Relaxed surfaces of Al16P15As (P2/m)

Miller indices refer to the conventional cell with roughly a = 6.4 Å, b = 3.9 Å, c = 54.0 Å, beta = 93.3°. A slab's termination, or an adsorbate's site, needn't be the most stable one. Unless it was free, the lattice is the bulk crystal's, which may come from another functional.

A (001) slab (32 Al, 2 As and 30 P atoms), relaxed in r2SCAN:
64
Lattice="3.8755 0 0 0 6.375 0 0 0 65.5958" pbc="T T F"
P 0 6.18 6.891
Al 0 4.044 7.546
Al 1.938 0.326 8.126
As 1.938 2.818 8.212
P 1.938 6.06 10.45
Al 1.938 3.687 10.544
Al 0 0.463 11.575
P 0 2.854 11.619
Al 0 3.666 13.846
P 0 6.05 13.819
Al 1.938 0.473 14.935
P 1.938 2.859 14.949
Al 1.938 3.663 17.178
P 1.938 6.049 17.17
Al 0 0.475 18.283
P 0 2.861 18.287
Al 0 3.663 20.518
P 0 6.049 20.516
Al 1.938 0.476 21.627
P 1.938 2.862 21.628
Al 1.938 3.665 23.859
P 1.938 6.051 23.859
Al 0 0.478 24.969
P 0 2.864 24.971
Al 0 3.666 27.203
P 0 6.052 27.2
Al 1.938 0.481 28.308
P 1.938 2.866 28.316
P 1.938 6.04 30.536
Al 1.938 3.669 30.551
Al 0 0.495 31.6
P 0 2.879 31.631
P 0 0.241 33.965
Al 0 2.625 33.995
Al 1.938 5.826 35.045
P 1.938 3.454 35.06
P 1.938 0.254 37.28
Al 1.938 2.638 37.288
P 0 3.443 38.395
Al 0 5.829 38.393
P 0 0.256 40.625
Al 0 2.642 40.627
P 1.938 3.444 41.737
Al 1.938 5.83 41.737
P 1.938 0.258 43.968
Al 1.938 2.644 43.969
P 0 3.446 45.08
Al 0 5.831 45.078
P 0 0.259 47.309
Al 0 2.645 47.313
P 1.938 3.446 48.426
Al 1.938 5.832 48.417
P 1.938 0.261 50.646
Al 1.938 2.647 50.66
P 0 3.445 51.777
Al 0 5.829 51.75
P 0 0.266 53.976
Al 0 2.657 54.021
P 1.938 3.435 55.146
Al 1.938 5.808 55.051
As 1.938 0.302 57.384
Al 1.938 2.794 57.469
Al 0 5.451 58.05
P 0 3.315 58.705
